Relaxed structures: Fm-3m CaTe(100) on R-3m Sb2Te3(0001)

5 cells of CaTe(100) on 6 of Sb2Te3(0001), with [011] along [1-210]; the film is strained by −1.0% and −4.8% in the plane and +1.1% along its normal. The learned potential PET-MAD placed the film on the substrate, for up to three pairs of terminations. DFT then relaxed up to 6 Å on each side of the interface, with the rest of the substrate held and the rest of the film rigid, and the same atoms of each slab alone.

The interface (30 Ca, 36 Sb and 84 Te atoms), relaxed in r2SCAN+rVV10:
150
Lattice="4.2821 0 0 0 22.2503 0 0 0 61.44" pbc="T T F"
Te 0.005 0 6.921
Te 2.146 3.709 6.921
Te 0.005 7.417 6.921
Te 2.146 11.125 6.921
Te 0.005 14.834 6.921
Te 2.146 18.542 6.921
Sb 2.145 1.239 8.613
Sb 0.004 4.948 8.613
Sb 2.145 8.656 8.613
Sb 0.004 12.364 8.613
Sb 2.145 16.073 8.613
Sb 0.004 19.781 8.613
Te 0.002 2.474 10.585
Te 2.143 6.183 10.585
Te 0.002 9.891 10.585
Te 2.143 13.6 10.585
Te 0.002 17.308 10.585
Te 2.143 21.016 10.585
Sb 0 0 12.552
Sb 2.141 3.708 12.552
Sb 0 7.417 12.552
Sb 2.141 11.125 12.552
Sb 0 14.834 12.552
Sb 2.141 18.542 12.552
Te 2.141 1.236 14.253
Te 0 4.944 14.253
Te 2.141 8.653 14.253
Te 0 12.361 14.253
Te 2.141 16.07 14.253
Te 0 19.778 14.253
Te 0 2.472 17.282
Te 2.141 6.181 17.282
Te 0 9.889 17.282
Te 2.141 13.597 17.282
Te 0 17.306 17.282
Te 2.141 21.014 17.282
Sb 0 0 18.983
Sb 2.141 3.708 18.983
Sb 0 7.417 18.983
Sb 2.141 11.125 18.983
Sb 0 14.834 18.983
Sb 2.141 18.542 18.983
Te 2.141 1.236 20.957
Te 0 4.944 20.957
Te 2.141 8.653 20.957
Te 0 12.361 20.957
Te 2.141 16.07 20.957
Te 0 19.778 20.957
Sb 0 2.472 22.931
Sb 2.141 6.181 22.931
Sb 0 9.889 22.931
Sb 2.141 13.597 22.931
Sb 0 17.306 22.931
Sb 2.141 21.014 22.931
Te 0 0 24.632
Te 2.141 3.708 24.632
Te 0 7.417 24.632
Te 2.141 11.125 24.632
Te 0 14.834 24.632
Te 2.141 18.542 24.632
Te 2.141 1.236 27.661
Te 0 4.944 27.661
Te 2.141 8.653 27.661
Te 0 12.361 27.661
Te 2.141 16.07 27.661
Te 0 19.778 27.661
Sb 0 2.472 29.362
Sb 2.141 6.181 29.362
Sb 0 9.889 29.362
Sb 2.141 13.597 29.362
Sb 0 17.306 29.362
Sb 2.141 21.014 29.362
Te 4.259 0.012 31.262
Te 2.168 3.723 31.316
Te 2.159 18.537 31.282
Te 4.262 7.416 31.404
Te 2.164 11.119 31.435
Te 4.262 14.828 31.377
Sb 2.159 1.197 33.246
Sb 4.258 19.782 33.227
Sb 4.245 4.886 33.317
Sb 2.182 16.103 33.327
Sb 2.199 8.618 33.39
Sb 4.228 12.377 33.382
Te 2.183 21.009 34.929
Te 4.228 2.366 34.983
Te 4.241 17.415 35.007
Te 2.201 6.089 35.062
Te 4.242 9.903 35.099
Te 2.188 13.711 35.081
Te 1.191 3.155 38.422
Te 1.151 7.601 38.416
Te 1.158 12.016 38.415
Te 1.189 16.453 38.43
Ca 3.311 0.921 38.517
Ca 3.303 5.385 38.495
Ca 3.303 9.81 38.498
Ca 3.306 14.229 38.497
Ca 3.312 18.682 38.517
Te 1.141 20.926 38.455
Ca 1.17 3.14 41.634
Ca 1.166 7.585 41.629
Ca 1.168 12.024 41.629
Ca 1.17 16.469 41.637
Ca 1.166 20.929 41.648
Te 3.309 0.91 41.662
Te 3.31 5.362 41.657
Te 3.307 9.805 41.662
Te 3.311 14.247 41.659
Te 3.308 18.699 41.663
Ca 3.309 0.904 44.85
Te 1.168 3.129 44.85
Ca 3.309 5.354 44.85
Te 1.168 7.579 44.85
Ca 3.309 9.804 44.85
Te 1.168 12.029 44.85
Ca 3.309 14.254 44.85
Te 1.168 16.479 44.85
Ca 3.309 18.704 44.85
Te 1.168 20.93 44.85
Te 3.309 0.904 48.066
Ca 1.168 3.129 48.066
Te 3.309 5.354 48.066
Ca 1.168 7.579 48.066
Te 3.309 9.804 48.066
Ca 1.168 12.029 48.066
Te 3.309 14.254 48.066
Ca 1.168 16.479 48.066
Te 3.309 18.704 48.066
Ca 1.168 20.93 48.066
Te 1.169 3.13 51.241
Te 1.169 7.58 51.241
Te 1.169 12.03 51.241
Te 1.169 16.48 51.241
Te 1.169 20.93 51.241
Ca 3.311 0.905 51.3
Ca 3.311 5.355 51.3
Ca 3.311 9.805 51.3
Ca 3.311 14.255 51.3
Ca 3.311 18.705 51.3
Ca 1.175 3.128 54.356
Ca 1.175 7.579 54.356
Ca 1.175 12.029 54.356
Ca 1.175 16.479 54.356
Ca 1.175 20.929 54.356
Te 3.316 0.904 54.544
Te 3.316 5.354 54.544
Te 3.316 9.804 54.544
Te 3.316 14.254 54.544
Te 3.316 18.704 54.544

The strained slab of Fm-3m CaTe(100) alone (30 Ca and 30 Te atoms), relaxed in r2SCAN+rVV10:
60
Lattice="4.2821 0 0 0 22.2503 0 0 0 30.24" pbc="T T F"
Te 1.175 3.125 7.035
Te 1.174 7.576 7.037
Te 1.175 12.027 7.035
Te 1.173 16.477 7.035
Te 1.175 20.927 7.034
Ca 3.318 0.902 7.223
Ca 3.316 5.351 7.225
Ca 3.316 9.801 7.225
Ca 3.316 14.252 7.224
Ca 3.314 18.703 7.224
Te 3.314 0.903 10.335
Ca 1.174 3.128 10.271
Te 3.314 5.353 10.337
Ca 1.173 7.578 10.271
Te 3.313 9.804 10.338
Ca 1.172 12.028 10.271
Te 3.312 14.253 10.338
Ca 1.172 16.477 10.271
Te 3.313 18.703 10.336
Ca 1.173 20.928 10.271
Ca 3.313 0.904 13.512
Te 1.172 3.129 13.512
Ca 3.313 5.354 13.512
Te 1.172 7.579 13.512
Ca 3.313 9.804 13.512
Te 1.172 12.029 13.512
Ca 3.313 14.254 13.512
Te 1.172 16.479 13.512
Ca 3.313 18.704 13.512
Te 1.172 20.93 13.512
Te 3.313 0.904 16.728
Ca 1.172 3.129 16.728
Te 3.313 5.354 16.728
Ca 1.172 7.579 16.728
Te 3.313 9.804 16.728
Ca 1.172 12.029 16.728
Te 3.313 14.254 16.728
Ca 1.172 16.479 16.728
Te 3.313 18.704 16.728
Ca 1.172 20.93 16.728
Te 1.174 3.13 19.903
Te 1.174 7.58 19.903
Te 1.174 12.03 19.903
Te 1.174 16.48 19.903
Te 1.174 20.93 19.903
Ca 3.316 0.905 19.962
Ca 3.316 5.355 19.962
Ca 3.316 9.805 19.962
Ca 3.316 14.255 19.962
Ca 3.316 18.705 19.962
Ca 1.18 3.128 23.018
Ca 1.18 7.579 23.018
Ca 1.18 12.029 23.018
Ca 1.18 16.479 23.018
Ca 1.18 20.929 23.018
Te 3.321 0.904 23.206
Te 3.321 5.354 23.206
Te 3.321 9.804 23.206
Te 3.321 14.254 23.206
Te 3.321 18.704 23.206
